Relaxed structures: La2Ni4AgP3

One point defect at a time was put into La2Ni4AgP3: Ag-on-Ni antisite (site 1 of 3); La-on-Ni antisite (site 1 of 3); Ni interstitial. The perfect cell has 30 atoms. Its lattice was held, and the atoms relaxed.

La2Ni4AgP3 (P-4m2), relaxed in r2SCAN:
{"group": "P-4m2", "cell": {"a": 4.108, "c": 9.496}, "sites": [["Ag", "1c", 0.5, 0.5, 0.5], ["La", "2g", 0, 0.5, 0.7599], ["Ni", "1a", 0, 0, 0], ["Ni", "1b", 0.5, 0.5, 0], ["Ni", "2g", 0, 0.5, 0.3614], ["P", "1d", 0, 0, 0.5], ["P", "2g", 0, 0.5, 0.1232]]}

La2Ni4AgP3 (P-4m2), relaxed in r2SCAN+rVV10:
{"group": "P-4m2", "cell": {"a": 4.092, "c": 9.467}, "sites": [["Ag", "1c", 0.5, 0.5, 0.5], ["La", "2g", 0, 0.5, 0.7596], ["Ni", "1a", 0, 0, 0], ["Ni", "1b", 0.5, 0.5, 0], ["Ni", "2g", 0, 0.5, 0.3614], ["P", "1d", 0, 0, 0.5], ["P", "2g", 0, 0.5, 0.1232]]}

A neutral Ag-on-Ni antisite (site 1 of 3) in La2Ni4AgP3 (P-4m2), 30-atom cell, relaxed in r2SCAN:
{"group": "C222", "cell": {"a": 5.809, "b": 17.428, "c": 9.496}, "sites": [["Ag", "2a", 0, 0, 0], ["Ag", "2c", 0, 0.5, 0.5], ["Ag", "4h", 0, 0.1708, 0.5], ["La", "4k", 0.25, 0.25, 0.7591], ["La", "8l", 0.2488, 0.0843, 0.2458], ["Ni", "2b", 0, 0.5, 0], ["Ni", "4g", 0, 0.1692, 0], ["Ni", "4g", 0, 0.3305, 0], ["Ni", "4k", 0.25, 0.25, 0.3555], ["Ni", "8l", 0.2484, 0.0844, 0.6316], ["P", "2d", 0, 0, 0.5], ["P", "4h", 0, 0.3328, 0.5], ["P", "4k", 0.25, 0.25, 0.1214], ["P", "8l", 0.2317, 0.411, 0.8673]]}

A neutral Ag-on-Ni antisite (site 1 of 3) in La2Ni4AgP3 (P-4m2), 30-atom cell, relaxed in PBEsol:
{"group": "C222", "cell": {"a": 5.736, "b": 17.208, "c": 9.465}, "sites": [["Ag", "2a", 0, 0, 0], ["Ag", "2c", 0, 0.5, 0.5], ["Ag", "4h", 0, 0.1707, 0.5], ["La", "4k", 0.25, 0.25, 0.7585], ["La", "8l", 0.2488, 0.0842, 0.2465], ["Ni", "2b", 0, 0.5, 0], ["Ni", "4g", 0, 0.1682, 0], ["Ni", "4g", 0, 0.3308, 0], ["Ni", "4k", 0.25, 0.25, 0.3544], ["Ni", "8l", 0.2483, 0.0845, 0.6335], ["P", "2d", 0, 0, 0.5], ["P", "4h", 0, 0.3327, 0.5], ["P", "4k", 0.25, 0.25, 0.1213], ["P", "8l", 0.2324, 0.4113, 0.8679]]}

A neutral Ag-on-Ni antisite (site 1 of 3) in La2Ni4AgP3 (P-4m2), 30-atom cell, relaxed in r2SCAN+rVV10:
{"group": "C222", "cell": {"a": 5.787, "b": 17.362, "c": 9.467}, "sites": [["Ag", "2a", 0, 0, 0], ["Ag", "2c", 0, 0.5, 0.5], ["Ag", "4h", 0, 0.1705, 0.5], ["La", "4k", 0.25, 0.25, 0.7586], ["La", "8l", 0.2486, 0.0842, 0.2459], ["Ni", "2b", 0, 0.5, 0], ["Ni", "4g", 0, 0.169, 0], ["Ni", "4g", 0, 0.3304, 0], ["Ni", "4k", 0.25, 0.25, 0.356], ["Ni", "8l", 0.2486, 0.0844, 0.6319], ["P", "2d", 0, 0, 0.5], ["P", "4h", 0, 0.3328, 0.5], ["P", "4k", 0.25, 0.25, 0.1217], ["P", "8l", 0.2317, 0.411, 0.8675]]}

A neutral La-on-Ni antisite (site 1 of 3) in La2Ni4AgP3 (P-4m2), 30-atom cell, relaxed in r2SCAN:
{"group": "C222", "cell": {"a": 5.809, "b": 17.428, "c": 9.496}, "sites": [["Ag", "2c", 0, 0.5, 0.5], ["Ag", "4h", 0, 0.1725, 0.5], ["La", "2a", 0, 0, 0], ["La", "4k", 0.25, 0.25, 0.7548], ["La", "8l", 0.2488, 0.0865, 0.2544], ["Ni", "2b", 0, 0.5, 0], ["Ni", "4g", 0, 0.1719, 0], ["Ni", "4g", 0, 0.324, 0], ["Ni", "4k", 0.25, 0.25, 0.3524], ["Ni", "8l", 0.2468, 0.0842, 0.6293], ["P", "2d", 0, 0, 0.5], ["P", "4h", 0, 0.333, 0.5], ["P", "4k", 0.25, 0.25, 0.1222], ["P", "8l", 0.2111, 0.4053, 0.8614]]}

A neutral La-on-Ni antisite (site 1 of 3) in La2Ni4AgP3 (P-4m2), 30-atom cell, relaxed in PBEsol:
{"group": "C222", "cell": {"a": 5.736, "b": 17.208, "c": 9.465}, "sites": [["Ag", "2c", 0, 0.5, 0.5], ["Ag", "4h", 0, 0.1721, 0.5], ["La", "2a", 0, 0, 0], ["La", "4k", 0.25, 0.25, 0.7537], ["La", "8l", 0.2463, 0.0856, 0.2534], ["Ni", "2b", 0, 0.5, 0], ["Ni", "4g", 0, 0.1709, 0], ["Ni", "4g", 0, 0.3245, 0], ["Ni", "4k", 0.25, 0.25, 0.3521], ["Ni", "8l", 0.2477, 0.0843, 0.631], ["P", "2d", 0, 0, 0.5], ["P", "4h", 0, 0.3331, 0.5], ["P", "4k", 0.25, 0.25, 0.1225], ["P", "8l", 0.2107, 0.4051, 0.8616]]}

A neutral La-on-Ni antisite (site 1 of 3) in La2Ni4AgP3 (P-4m2), 30-atom cell, relaxed in r2SCAN+rVV10:
{"group": "C222", "cell": {"a": 5.787, "b": 17.362, "c": 9.467}, "sites": [["Ag", "2c", 0, 0.5, 0.5], ["Ag", "4h", 0, 0.1719, 0.5], ["La", "2a", 0, 0, 0], ["La", "4k", 0.25, 0.25, 0.754], ["La", "8l", 0.2477, 0.0861, 0.2537], ["Ni", "2b", 0, 0.5, 0], ["Ni", "4g", 0, 0.1716, 0], ["Ni", "4g", 0, 0.3239, 0], ["Ni", "4k", 0.25, 0.25, 0.3535], ["Ni", "8l", 0.2476, 0.0842, 0.6297], ["P", "2d", 0, 0, 0.5], ["P", "4h", 0, 0.333, 0.5], ["P", "4k", 0.25, 0.25, 0.1228], ["P", "8l", 0.2108, 0.4052, 0.8616]]}

A neutral Ni interstitial in La2Ni4AgP3 (P-4m2), 30-atom cell, relaxed in r2SCAN:
31
Lattice="4.1078 4.1078 0 -8.2157 4.1078 0 0 0 9.4958" pbc="T T T"
P -6.16 4.132 1.078
P -2.195 4.098 1.098
P 2.186 4.108 1.115
La 0.025 2.139 2.042
La -0.053 6.085 1.991
La -4.08 6.149 2.216
Ni -6.156 4.092 3.316
Ni -2.019 4.088 3.365
Ni 2.099 4.248 3.379
P -4.008 8.011 4.416
P -4.187 4.312 4.471
P -0.012 4 4.555
Ni -0.551 1.806 4.697
Ag 1.932 2.08 4.711
Ag -2.944 2.207 4.738
Ag -1.636 6.187 4.769
Ni -3.992 6.164 5.754
Ni 0.262 2.837 6.599
Ni -0.099 5.219 6.591
La 2.519 4.296 6.906
La -6.12 4.134 7.068
La -2.285 4.006 7.163
P -4.08 6.194 8.116
P 0.037 1.994 8.516
P -0.105 6.207 8.476
Ni 0.566 4.098 9.036
Ni -2.078 2.038 9.443
Ni -4.188 4.275 9.409
Ni -6.036 6.222 9.367
Ni -2.188 6.155 9.396
Ni -4.016 8.087 9.418

A neutral Ni interstitial in La2Ni4AgP3 (P-4m2), 30-atom cell, relaxed in PBEsol:
31
Lattice="4.0561 4.0561 0 -8.1121 4.0561 0 0 0 9.4651" pbc="T T T"
P -2.097 4.048 1.067
P -6.074 4.08 1.053
P 2.141 4.054 1.122
La 0.044 2.098 2.046
La -0.034 6.034 1.996
La -4.014 6.071 2.21
Ni -6.069 4.037 3.277
Ni -1.97 4.009 3.336
Ni 2.072 4.195 3.375
P -4.129 4.268 4.443
P -3.948 7.911 4.402
P 0.001 3.959 4.548
Ni -0.573 1.802 4.671
Ag 1.904 2.039 4.693
Ag -2.944 2.178 4.732
Ag -1.628 6.1 4.743
Ni -3.944 6.09 5.75
Ni 0.276 2.785 6.584
Ni -0.114 5.165 6.602
La 2.478 4.248 6.88
La -6.038 4.078 7.038
La -2.273 3.94 7.101
P -4.027 6.119 8.07
P 0.05 1.949 8.495
P -4.148 2.111 8.47
Ni 0.437 4.052 9.084
Ni -5.949 6.159 9.335
Ni -2.034 1.989 9.41
Ni -4.104 4.236 9.375
Ni -2.163 6.069 9.36
Ni -4 7.978 9.388

A neutral Ni interstitial in La2Ni4AgP3 (P-4m2), 30-atom cell, relaxed in r2SCAN+rVV10:
31
Lattice="4.0922 4.0922 0 -8.1843 4.0922 0 0 0 9.4673" pbc="T T T"
P -6.135 4.117 1.071
P -2.171 4.083 1.088
P 2.173 4.092 1.114
La 0.029 2.128 2.041
La -0.049 6.067 1.992
La -4.062 6.125 2.209
Ni -6.13 4.076 3.302
Ni -2.007 4.068 3.354
Ni 2.091 4.233 3.372
P -3.989 7.98 4.405
P -0.01 3.987 4.542
P -4.168 4.296 4.456
Ni -0.553 1.801 4.685
Ag 1.926 2.071 4.696
Ag -2.936 2.197 4.726
Ag -1.633 6.162 4.753
Ni -3.977 6.14 5.74
Ni 0.268 2.824 6.581
Ni -0.105 5.201 6.574
La 2.503 4.282 6.886
La -6.098 4.118 7.041
La -2.279 3.986 7.129
P -4.065 6.17 8.086
P 0.039 1.981 8.492
P -4.195 2.1 8.452
Ni 0.537 4.084 9.024
Ni -6.01 6.203 9.337
Ni -2.068 2.026 9.414
Ni -4.165 4.26 9.378
Ni -2.18 6.128 9.366
Ni -4.009 8.053 9.39
